Relaxed structures from a DFT study of these cases:
- an O vacancy with added H near the interface of SiO2 on the polar faces of GaN
- an O vacancy near the interface of SiO2 on the polar faces of GaN

They can include metastable forms and reference structures, such as a clean host or a free molecule. Learned potentials proposed many of the starting structures, and made any amorphous part.

A periodic cell (Ga79H7N75O72Si33, charge +1), relaxed in r2SCAN:
266
Lattice="11.4786 0 0 -0.4415 11.4701 0 0.483 -0.349 25.1699" pbc="T T T"
N 2.311 8.88 0.442
N 8.468 7.235 0.525
N 4.606 11.151 0.609
N 9.393 4.215 0.711
N 6.26 4.916 0.75
N 3.232 5.768 0.729
N 0.126 6.513 0.732
N 5.421 8.05 0.695
N 10.723 9.599 0.834
N 1.902 0.496 0.855
N 10.329 1.219 0.912
N 7.212 1.96 0.899
N 1.022 3.503 0.861
N 7.735 10.391 0.85
N 4.125 2.758 0.974
Ga 4.083 9.385 1.22
Ga 8.026 5.464 1.275
Ga 1.89 7.098 1.271
Ga 10.265 7.772 1.262
Ga 7.21 8.585 1.333
Ga 1.042 10.125 1.326
Ga 6.771 0.149 1.389
Ga 3.732 0.918 1.356
Ga 8.992 2.463 1.441
Ga 2.775 4.031 1.444
Ga 11.133 4.772 1.374
Ga 5.011 6.239 1.374
Ga 0.577 1.737 1.507
Ga 5.896 3.222 1.527
Ga 9.468 10.923 1.502
N 4.108 9.358 3.226
N 3.695 0.928 3.342
N 11.164 4.763 3.337
N 8.08 5.534 3.267
N 5.007 6.297 3.318
N 1.914 7.09 3.256
N 10.268 7.819 3.256
N 7.209 8.576 3.288
N 1.038 10.112 3.293
N 6.773 0.16 3.353
N 0.601 1.717 3.432
N 8.974 2.474 3.397
N 5.893 3.229 3.443
N 2.784 4.018 3.381
N 9.437 10.886 3.428
Ga 3.235 5.817 3.943
Ga 0.138 6.567 3.907
Ga 8.525 7.3 3.942
Ga 5.433 8.091 3.922
Ga 2.366 8.858 3.933
Ga 1.928 0.417 3.974
Ga 10.308 1.209 4.034
Ga 7.216 1.939 4.016
Ga 4.107 2.72 3.995
Ga 1.018 3.513 4.005
Ga 9.391 4.275 3.971
Ga 6.336 5.037 3.98
Ga 10.759 9.582 3.957
Ga 7.657 10.354 3.977
Ga 4.566 11.118 3.959
N 1.916 0.424 5.942
N 4.112 2.737 5.948
N 1.023 3.505 5.947
N 9.394 4.277 5.93
N 6.333 5.045 5.931
N 3.256 5.817 5.893
N 0.152 6.574 5.887
N 8.532 7.317 5.912
N 5.454 8.096 5.9
N 2.374 8.875 5.904
N 10.77 9.606 5.919
N 7.67 10.364 5.937
N 4.576 11.129 5.929
N 10.315 1.204 5.988
N 7.212 1.955 5.958
Ga 3.686 0.938 6.537
Ga 5.895 3.257 6.549
Ga 2.792 4.044 6.529
Ga 11.167 4.786 6.52
Ga 1.933 7.085 6.507
Ga 10.293 7.84 6.545
Ga 6.79 0.166 6.568
Ga 0.613 1.715 6.58
Ga 8.975 2.484 6.565
Ga 8.082 5.548 6.594
Ga 5.015 6.317 6.563
Ga 7.217 8.591 6.575
Ga 4.139 9.351 6.57
Ga 1.038 10.117 6.582
Ga 9.44 10.868 6.569
N 1.962 7.099 8.447
N 6.806 0.173 8.523
N 3.688 0.952 8.494
N 8.973 2.474 8.511
N 5.892 3.268 8.501
N 2.781 4.072 8.47
N 11.163 4.785 8.468
N 5.031 6.318 8.532
N 10.289 7.86 8.508
N 7.234 8.601 8.545
N 9.464 10.87 8.529
N 0.635 1.724 8.573
N 8.072 5.543 8.567
N 4.157 9.354 8.556
N 1.04 10.128 8.588
Ga 4.097 2.78 9.043
Ga 0.186 6.587 9.002
Ga 10.298 1.196 9.111
Ga 7.197 1.975 9.134
Ga 1.035 3.566 9.106
Ga 9.408 4.253 9.139
Ga 4.59 11.175 9.105
Ga 1.966 0.435 9.167
Ga 6.301 5.026 9.23
Ga 3.261 5.829 9.164
Ga 8.542 7.323 9.198
Ga 5.5 8.069 9.203
Ga 2.379 8.841 9.155
Ga 10.746 9.604 9.245
Ga 7.708 10.382 9.206
N 4.034 2.814 10.929
N 0.257 6.596 10.873
N 10.339 1.213 11.048
N 7.162 1.975 11.084
N 0.998 3.585 11.117
N 9.402 4.227 11.087
N 3.273 5.841 11.092
N 7.775 10.408 11.138
N 4.57 11.209 11.066
N 8.545 7.302 11.18
N 5.524 8.088 11.231
N 2.43 8.869 11.157
N 1.987 0.464 11.319
N 6.248 4.999 11.252
N 10.793 9.552 11.304
Ga 0.6 1.773 11.419
Ga 4.215 9.412 11.489
Ga 11.141 4.909 11.587
Ga 6.831 0.178 11.731
Ga 3.821 1.1 11.728
Ga 8.949 2.446 11.709
Ga 5.772 3.157 11.699
Ga 10.369 7.644 11.675
Ga 2.8 4.077 11.768
Ga 8.051 5.485 11.761
Ga 1.929 7.038 11.789
Ga 1.101 10.085 11.783
Ga 7.31 8.658 11.885
Ga 4.955 6.319 11.959
Ga 9.515 10.954 12.008
O 10.663 6.042 13.07
O 4.897 1.984 13.168
H 2.784 3.959 13.288
H 1.695 6.976 13.296
O 8.702 1.857 13.42
O 6.028 11.053 13.392
O 8.194 5.291 13.548
O 7.433 8.848 13.708
O 4.75 6.408 13.788
O 1.228 9.716 13.797
Si 9.553 0.687 14.145
Si 9.632 5.495 14.222
H 0.358 9.866 14.202
Si 6.916 10.201 14.438
Si 4.949 2.35 14.771
O 6.033 3.573 14.816
O 10.146 4.081 14.801
O 3.399 10.604 14.94
O 3.059 7.998 15.001
O 8.184 11.11 14.973
O 10.634 1.464 15.118
Si 3.895 6.583 15.141
Si 2.339 9.407 15.096
O 3.501 2.815 15.305
O 2.79 5.383 15.296
O 9.666 6.673 15.332
O 0.973 3.323 15.554
O 5.42 1.096 15.675
Si 10.88 2.974 15.728
O 5.883 10.023 15.691
Si 2.449 3.905 15.885
O 7.358 5.734 16.027
Si 4.631 11.01 15.966
Si 6.751 4.215 16.126
Si 8.508 6.829 16.44
O 1.399 9.554 16.354
O 4.753 6.679 16.547
O 7.86 3.161 16.623
O 8.134 8.403 16.614
O 10.392 9.816 16.822
O 5.581 4.316 17.249
O 10.318 3.051 17.266
O 2.517 4.005 17.474
Si 8.908 9.557 17.466
O 4.085 10.782 17.464
Si 0.346 9.559 17.577
O 7.923 10.817 17.668
Si 8.813 3.029 17.936
Si 5.237 5.791 17.853
O 9.094 6.408 17.883
O 0.439 8.13 18.329
O 0.747 10.783 18.561
O 6.58 6.239 18.695
O 8.526 1.676 18.753
Si 2.653 4.768 18.879
O 4.009 5.668 18.887
Si 4.752 -0.211 19.008
Si 7.887 0.21 18.969
O 8.428 4.218 18.981
Si 8.135 5.816 19.05
O 9.327 9.141 18.98
O 6.295 0.242 19.112
O 1.387 5.745 19.127
O 3.856 1.113 19.261
Si 0.939 7.227 19.592
O 2.743 3.576 19.942
O 3.914 10.011 19.983
Si 1.07 -0.21 20.124
O 2.243 7.942 20.221
Si 3.027 2.039 20.316
O 8.015 10.967 20.314
O 1.564 1.306 20.393
Si 9.322 10.022 20.354
O 8.59 6.442 20.461
O 10.565 11.041 20.532
O 11.195 7.066 20.659
Si 2.794 9.294 20.928
O 1.544 10.313 21.046
Si 9.72 7.264 21.291
O 9.362 8.841 21.435
O 3.937 2.179 21.641
O 5.333 0.044 22.33
O 3.223 8.888 22.442
Si 4.83 1.494 22.79
O 9.644 6.724 22.836
O 5.727 8.982 23.408
O 6.058 2.256 23.535
O 4.921 4.481 23.518
O 11.077 4.602 23.548
O 1.102 7.678 23.535
O 9.789 2.242 23.63
O 8.371 4.422 23.643
O 2.333 5.073 23.569
O 1.132 1.204 23.732
O 6.977 6.581 23.666
O 7.8 -0.232 23.799
O 4.286 6.929 23.812
Si 2.294 8.713 23.784
O 8.334 8.651 23.843
Ga 5.611 10.726 23.776
O 9.925 10.665 23.818
Ga 0.764 5.92 23.939
O 1.692 10.23 23.865
O 3.709 1.081 23.956
Ga 6.61 4.018 23.964
Si 8.531 7.065 23.958
Ga 10.869 0.907 24.105
Si 9.803 3.783 24.054
Si 3.784 5.404 24.1
Si 5.742 7.584 24.094
Si 8.459 10.188 24.247
Si 2.331 0.308 24.264
H 7.672 1.579 25.042
H 1.512 3.104 25.006
H 11.149 9.367 24.987
H 4.677 2.43 25.128

A periodic cell (Ga79H7N75O72Si33, charge +1), relaxed in r2SCAN:
266
Lattice="11.4786 0 0 -0.4415 11.4701 0 0.483 -0.349 25.1699" pbc="T T T"
N 2.303 8.888 0.434
N 8.465 7.246 0.509
N 4.602 11.159 0.596
N 9.388 4.225 0.704
N 6.256 4.927 0.741
N 3.227 5.777 0.72
N 0.121 6.52 0.725
N 5.418 8.058 0.684
N 1.899 0.507 0.848
N 10.719 9.61 0.825
N 7.731 10.394 0.833
N 10.323 1.229 0.906
N 7.207 1.968 0.888
N 1.018 3.514 0.852
N 4.121 2.769 0.965
Ga 4.078 9.393 1.208
Ga 3.731 0.929 1.344
Ga 8.022 5.476 1.265
Ga 1.885 7.105 1.263
Ga 10.261 7.782 1.251
Ga 7.206 8.592 1.322
Ga 1.037 10.136 1.319
Ga 6.768 0.156 1.373
Ga 8.986 2.474 1.433
Ga 2.772 4.041 1.438
Ga 11.128 4.781 1.368
Ga 5.006 6.248 1.365
Ga 0.573 1.749 1.497
Ga 5.894 3.231 1.518
Ga 9.462 10.931 1.491
N 1.909 7.097 3.247
N 10.263 7.828 3.245
N 4.104 9.366 3.215
N 6.769 0.17 3.338
N 3.695 0.939 3.329
N 11.16 4.773 3.33
N 8.075 5.546 3.26
N 5.001 6.305 3.309
N 7.205 8.585 3.278
N 1.034 10.12 3.285
N 0.598 1.729 3.42
N 8.967 2.486 3.387
N 5.89 3.239 3.433
N 2.781 4.028 3.374
N 9.431 10.895 3.418
Ga 3.23 5.828 3.939
Ga 0.132 6.578 3.898
Ga 8.523 7.311 3.936
Ga 5.428 8.099 3.913
Ga 2.363 8.863 3.924
Ga 10.754 9.591 3.946
Ga 4.562 11.127 3.948
Ga 1.928 0.43 3.957
Ga 10.303 1.221 4.017
Ga 7.21 1.948 4.006
Ga 4.107 2.729 3.987
Ga 1.014 3.524 3.998
Ga 9.387 4.287 3.963
Ga 6.331 5.047 3.973
Ga 7.649 10.365 3.964
N 1.919 0.438 5.919
N 7.207 1.965 5.949
N 4.116 2.746 5.94
N 1.02 3.517 5.939
N 9.391 4.29 5.923
N 6.327 5.054 5.926
N 3.249 5.829 5.889
N 0.144 6.586 5.877
N 8.53 7.329 5.91
N 5.448 8.101 5.891
N 2.37 8.874 5.894
N 10.763 9.614 5.91
N 7.657 10.375 5.925
N 4.572 11.137 5.918
N 10.311 1.218 5.968
Ga 3.685 0.948 6.529
Ga 2.794 4.052 6.519
Ga 11.166 4.801 6.514
Ga 1.919 7.089 6.512
Ga 10.293 7.848 6.546
Ga 9.43 10.884 6.539
Ga 6.781 0.18 6.563
Ga 0.612 1.721 6.56
Ga 8.97 2.495 6.551
Ga 5.895 3.267 6.551
Ga 8.075 5.558 6.585
Ga 5.008 6.324 6.562
Ga 7.207 8.601 6.56
Ga 4.134 9.36 6.56
Ga 1.041 10.132 6.552
N 6.798 0.19 8.524
N 3.692 0.962 8.485
N 0.635 1.722 8.546
N 8.968 2.489 8.495
N 5.901 3.279 8.508
N 2.79 4.077 8.453
N 11.165 4.802 8.461
N 5.023 6.322 8.534
N 1.934 7.092 8.458
N 10.288 7.876 8.527
N 7.217 8.611 8.532
N 4.148 9.361 8.542
N 1.05 10.146 8.537
N 9.445 10.893 8.495
N 8.067 5.555 8.559
Ga 4.102 2.788 9.043
Ga 10.296 1.215 9.08
Ga 7.204 1.99 9.148
Ga 1.042 3.566 9.072
Ga 9.412 4.266 9.125
Ga 0.171 6.583 9.052
Ga 2.36 8.845 9.139
Ga 4.581 11.179 9.104
Ga 1.974 0.437 9.164
Ga 6.3 5.038 9.245
Ga 3.25 5.832 9.169
Ga 8.518 7.333 9.171
Ga 5.481 8.076 9.198
Ga 10.764 9.666 9.176
Ga 7.698 10.391 9.178
N 4.055 2.823 10.927
N 10.34 1.23 11.019
N 1.018 3.571 11.043
N 0.175 6.602 10.97
N 7.187 1.984 11.118
N 9.411 4.235 11.052
N 3.247 5.842 11.094
N 2.392 8.852 11.097
N 7.759 10.408 11.113
N 4.561 11.199 11.078
N 8.529 7.328 11.184
N 5.497 8.092 11.225
N 10.809 9.661 11.208
N 1.999 0.466 11.281
N 6.27 5.018 11.28
Ga 0.622 1.77 11.361
Ga 10.333 7.837 11.449
Ga 4.155 9.395 11.464
Ga 11.162 4.842 11.631
Ga 6.813 0.174 11.704
Ga 3.815 1.111 11.729
Ga 8.978 2.47 11.708
Ga 5.78 3.17 11.718
Ga 2.787 4.072 11.756
Ga 8.094 5.488 11.772
Ga 1.907 7.055 11.824
Ga 7.268 8.67 11.876
Ga 1.127 10.091 11.889
Ga 9.508 10.97 11.91
Ga 4.93 6.319 11.97
O 4.897 2.009 13.175
H 2.73 3.926 13.273
H 1.723 6.978 13.327
O 11.11 5.299 13.378
O 6.125 11.211 13.427
O 8.983 1.967 13.489
O 8.414 5.212 13.517
O 7.355 8.877 13.693
O 1.308 9.722 13.659
O 4.712 6.376 13.794
Si 9.557 0.594 14.074
Si 9.81 5.261 14.303
Si 6.893 10.232 14.446
Si 4.951 2.351 14.785
O 6.097 3.521 14.854
Si 2.254 9.444 14.933
O 3.391 10.617 14.914
O 3.045 8.03 14.996
O 8.216 11.086 14.989
Si 3.843 6.617 15.138
O 9.921 3.912 15.211
O 3.49 2.852 15.276
O 2.734 5.404 15.321
O 9.796 6.558 15.301
O 10.628 1.29 15.393
O 5.372 1.1 15.708
O 0.936 3.281 15.7
O 5.869 10.057 15.694
Si 2.451 3.92 15.907
H 10.832 0.583 16.042
Si 10.877 2.959 16.024
O 7.44 5.681 15.998
Si 4.573 11.003 15.963
Si 6.799 4.18 16.167
O 1.39 9.582 16.279
Si 8.624 6.758 16.395
O 4.741 6.68 16.532
O 8.29 8.356 16.555
O 7.851 3.109 16.771
O 10.407 10.002 16.895
O 5.599 4.333 17.249
O 10.328 2.869 17.544
O 2.586 3.98 17.491
Si 8.935 9.541 17.471
Si 0.411 9.615 17.532
O 4.04 10.774 17.466
O 7.918 10.782 17.695
Si 5.248 5.811 17.834
O 9.141 6.323 17.866
Si 8.758 2.973 18.109
O 0.435 8.187 18.31
O 0.858 10.823 18.53
O 6.606 6.266 18.655
O 8.444 1.623 18.907
Si 2.681 4.784 18.878
O 4.04 5.675 18.897
Si 4.702 -0.215 19.002
Si 7.846 0.128 19.023
O 1.405 5.769 19.039
Si 8.144 5.825 19.049
O 9.309 9.066 18.975
O 6.26 0.158 19.139
O 8.408 4.213 19.096
O 3.863 1.151 19.249
Si 0.936 7.236 19.542
O 2.722 3.603 19.96
O 3.837 10.035 19.992
Si 1.077 -0.204 20.091
O 2.231 7.927 20.213
Si 3.032 2.062 20.315
Si 9.342 9.986 20.327
O 7.985 10.857 20.345
O 1.583 1.3 20.407
O 8.584 6.496 20.445
O 10.54 11.072 20.39
O 11.204 7.009 20.611
Si 2.741 9.287 20.93
O 1.458 10.27 21.051
Si 9.753 7.258 21.277
O 9.486 8.849 21.44
O 3.948 2.202 21.636
O 5.33 0.056 22.321
O 3.196 8.891 22.438
Si 4.831 1.505 22.785
O 9.649 6.716 22.821
O 5.723 8.989 23.395
O 6.059 2.265 23.533
O 4.916 4.486 23.512
O 11.078 4.602 23.542
O 1.08 7.69 23.536
O 9.78 2.25 23.623
O 8.369 4.432 23.634
O 2.329 5.086 23.559
O 1.128 1.22 23.729
O 6.977 6.591 23.653
O 7.798 -0.225 23.787
O 4.286 6.936 23.802
Si 2.274 8.723 23.783
O 8.342 8.659 23.81
Ga 5.608 10.732 23.763
O 9.925 10.678 23.807
O 3.704 1.091 23.945
Ga 0.758 5.926 23.933
Si 8.533 7.072 23.938
O 1.68 10.243 23.863
Si 9.799 3.791 24.047
Ga 6.608 4.028 23.956
Ga 10.864 0.919 24.101
Si 3.78 5.412 24.091
Si 5.741 7.591 24.082
Si 8.458 10.194 24.229
Si 2.326 0.321 24.258
H 7.668 1.589 25.031
H 1.509 3.117 24.998
H 11.146 9.378 24.978
H 4.673 2.445 25.118

A periodic cell (Ga79H7N75O72Si33, net moment 1 μB), relaxed in r2SCAN:
266
Lattice="11.4786 0 0 -0.4415 11.4701 0 0.483 -0.349 25.1699" pbc="T T T"
N 2.296 8.894 0.434
N 8.458 7.25 0.517
N 4.596 11.162 0.598
N 9.38 4.229 0.703
N 6.249 4.929 0.742
N 3.22 5.782 0.721
N 0.113 6.525 0.724
N 5.412 8.062 0.689
N 1.891 0.509 0.847
N 10.711 9.613 0.826
N 7.724 10.4 0.835
N 10.316 1.233 0.904
N 7.199 1.972 0.889
N 1.01 3.519 0.85
N 4.114 2.773 0.961
Ga 4.071 9.398 1.215
Ga 3.723 0.933 1.346
Ga 8.014 5.479 1.273
Ga 1.876 7.11 1.268
Ga 10.254 7.787 1.26
Ga 7.2 8.598 1.331
Ga 1.029 10.139 1.325
Ga 6.762 0.161 1.381
Ga 8.979 2.478 1.436
Ga 2.765 4.045 1.44
Ga 11.12 4.786 1.37
Ga 4.999 6.251 1.371
Ga 0.565 1.753 1.498
Ga 5.885 3.235 1.522
Ga 9.455 10.936 1.496
N 1.901 7.104 3.248
N 10.256 7.835 3.248
N 4.096 9.373 3.217
N 6.761 0.177 3.342
N 3.688 0.945 3.325
N 11.152 4.78 3.327
N 8.068 5.551 3.262
N 4.994 6.311 3.311
N 7.198 8.592 3.282
N 1.026 10.126 3.284
N 0.591 1.735 3.415
N 8.96 2.493 3.385
N 5.882 3.245 3.434
N 2.775 4.034 3.371
N 9.424 10.901 3.417
Ga 3.222 5.832 3.945
Ga 0.124 6.583 3.906
Ga 8.516 7.318 3.944
Ga 5.42 8.106 3.92
Ga 2.354 8.871 3.933
Ga 1.92 0.436 3.962
Ga 10.297 1.228 4.022
Ga 7.205 1.955 4.014
Ga 4.097 2.734 3.995
Ga 1.007 3.53 3.999
Ga 9.381 4.292 3.972
Ga 6.324 5.053 3.979
Ga 10.747 9.599 3.957
Ga 7.644 10.372 3.974
Ga 4.553 11.135 3.956
N 1.911 0.445 5.911
N 4.105 2.752 5.94
N 1.012 3.525 5.93
N 9.386 4.297 5.925
N 6.321 5.062 5.926
N 3.24 5.836 5.889
N 0.136 6.594 5.878
N 8.524 7.338 5.912
N 5.441 8.11 5.892
N 2.361 8.886 5.896
N 10.757 9.624 5.912
N 7.652 10.384 5.929
N 4.562 11.147 5.92
N 10.303 1.226 5.962
N 7.202 1.974 5.952
Ga 3.668 0.955 6.547
Ga 2.779 4.057 6.531
Ga 11.165 4.805 6.527
Ga 1.912 7.099 6.517
Ga 6.771 0.188 6.57
Ga 0.606 1.729 6.57
Ga 8.969 2.5 6.565
Ga 5.884 3.274 6.555
Ga 8.07 5.566 6.591
Ga 5 6.332 6.567
Ga 10.288 7.86 6.556
Ga 7.201 8.611 6.569
Ga 4.125 9.369 6.568
Ga 1.033 10.148 6.573
Ga 9.427 10.898 6.556
N 6.787 0.198 8.525
N 3.671 0.969 8.491
N 0.629 1.73 8.518
N 8.969 2.497 8.504
N 5.892 3.287 8.505
N 2.774 4.081 8.456
N 11.167 4.805 8.464
N 5.017 6.332 8.53
N 1.928 7.106 8.454
N 10.283 7.887 8.529
N 7.212 8.624 8.536
N 4.14 9.371 8.542
N 1.04 10.167 8.544
N 9.443 10.911 8.503
N 8.06 5.568 8.559
Ga 4.087 2.793 9.043
Ga 10.328 1.233 9.124
Ga 7.198 1.998 9.139
Ga 1.028 3.537 9.126
Ga 9.414 4.281 9.12
Ga 0.168 6.589 9.054
Ga 2.345 8.863 9.143
Ga 4.564 11.193 9.112
Ga 1.938 0.473 9.237
Ga 6.292 5.045 9.243
Ga 3.239 5.836 9.166
Ga 8.516 7.346 9.178
Ga 5.474 8.086 9.201
Ga 10.759 9.681 9.195
Ga 7.698 10.409 9.186
N 4.047 2.829 10.923
N 10.338 1.251 11.034
N 0.174 6.621 10.964
N 7.176 1.995 11.113
N 1.01 3.569 11.054
N 9.408 4.259 11.051
N 3.249 5.857 11.083
N 2.384 8.86 11.095
N 7.754 10.421 11.116
N 4.56 11.206 11.083
N 8.527 7.34 11.188
N 5.493 8.101 11.225
N 10.797 9.678 11.226
N 1.986 0.473 11.261
N 6.265 5.023 11.271
Ga 10.336 7.852 11.465
Ga 4.144 9.402 11.46
Ga 8.981 2.472 11.611
Ga 11.183 4.849 11.626
Ga 6.805 0.181 11.701
Ga 3.777 1.112 11.721
Ga 5.758 3.174 11.711
Ga 2.764 4.08 11.745
Ga 0.593 1.805 11.847
Ga 8.085 5.503 11.762
Ga 1.907 7.066 11.817
Ga 7.265 8.687 11.873
Ga 1.129 10.125 11.892
Ga 9.506 11.015 11.928
Ga 4.925 6.322 11.963
O 4.876 2.007 13.168
H 2.788 3.996 13.267
H 1.745 6.962 13.321
O 11.07 5.402 13.352
O 6.169 11.283 13.442
O 8.881 1.967 13.519
O 8.381 5.203 13.513
O 7.352 8.91 13.685
O 1.323 9.691 13.652
O 4.757 6.351 13.794
H 8.959 2.747 14.128
Si 9.718 0.577 14.18
Si 9.789 5.274 14.286
Si 6.928 10.278 14.442
Si 4.916 2.353 14.774
O 6.078 3.514 14.844
Si 2.272 9.428 14.922
O 3.388 10.623 14.915
O 3.117 8.041 14.957
O 8.263 11.084 14.997
O 9.871 3.833 15.067
Si 3.879 6.616 15.128
O 10.677 1.359 15.26
O 3.467 2.872 15.262
O 2.749 5.432 15.319
O 9.78 6.518 15.335
O 0.903 3.387 15.65
O 5.339 1.116 15.717
O 5.888 10.094 15.68
Si 10.879 2.861 15.903
Si 2.422 3.946 15.88
O 7.423 5.645 16.014
Si 4.575 11.009 15.955
Si 6.771 4.152 16.171
O 1.428 9.494 16.285
Si 8.598 6.725 16.416
O 4.766 6.666 16.535
O 8.229 8.306 16.57
O 7.831 3.07 16.732
O 10.414 9.812 16.869
O 5.583 4.302 17.262
O 10.322 2.906 17.442
O 2.572 3.987 17.468
Si 0.416 9.542 17.512
Si 8.938 9.477 17.462
O 4.059 10.747 17.462
O 7.938 10.733 17.686
Si 5.247 5.789 17.839
O 9.136 6.301 17.881
Si 8.787 2.944 18.045
O 0.469 8.137 18.338
O 0.845 10.768 18.503
O 6.605 6.223 18.675
O 8.482 1.593 18.853
Si 2.68 4.756 18.868
O 4.033 5.661 18.895
Si 4.732 -0.253 18.996
Si 7.875 0.104 18.992
O 9.289 9.014 18.982
O 6.287 0.138 19.123
O 8.408 4.165 19.058
O 1.406 5.727 19.09
Si 8.147 5.776 19.055
O 3.884 1.104 19.26
Si 0.953 7.202 19.575
O 2.741 3.56 19.932
O 3.875 9.99 19.988
Si 1.082 -0.245 20.055
Si 3.031 2.021 20.298
O 2.251 7.886 20.253
Si 9.339 9.949 20.317
O 8.002 10.85 20.332
O 1.578 1.266 20.368
O 10.555 11.014 20.392
O 8.598 6.428 20.46
O 11.213 6.991 20.645
Si 2.764 9.265 20.93
O 1.489 10.257 21.026
Si 9.749 7.227 21.284
O 9.458 8.815 21.441
O 3.924 2.176 21.636
O 5.329 0.048 22.323
O 3.205 8.9 22.453
Si 4.822 1.495 22.782
O 9.645 6.707 22.838
O 5.729 8.989 23.398
O 6.048 2.264 23.524
O 4.907 4.486 23.515
O 11.074 4.599 23.545
O 1.077 7.693 23.535
O 9.776 2.251 23.622
O 8.358 4.422 23.631
O 2.323 5.094 23.56
O 1.124 1.226 23.728
O 6.976 6.593 23.661
O 7.793 -0.222 23.788
O 4.286 6.937 23.803
Si 2.267 8.729 23.786
O 8.343 8.663 23.816
Ga 5.604 10.731 23.77
O 9.919 10.682 23.806
O 3.702 1.081 23.948
Ga 0.749 5.931 23.933
Si 8.53 7.077 23.948
O 1.663 10.245 23.859
Si 9.791 3.791 24.048
Ga 6.598 4.025 23.959
Ga 10.861 0.921 24.101
Si 3.774 5.417 24.095
Si 5.739 7.593 24.088
Si 8.454 10.199 24.232
Si 2.318 0.321 24.259
H 7.66 1.591 25.032
H 1.5 3.123 24.996
H 11.139 9.381 24.979
H 4.666 2.449 25.115
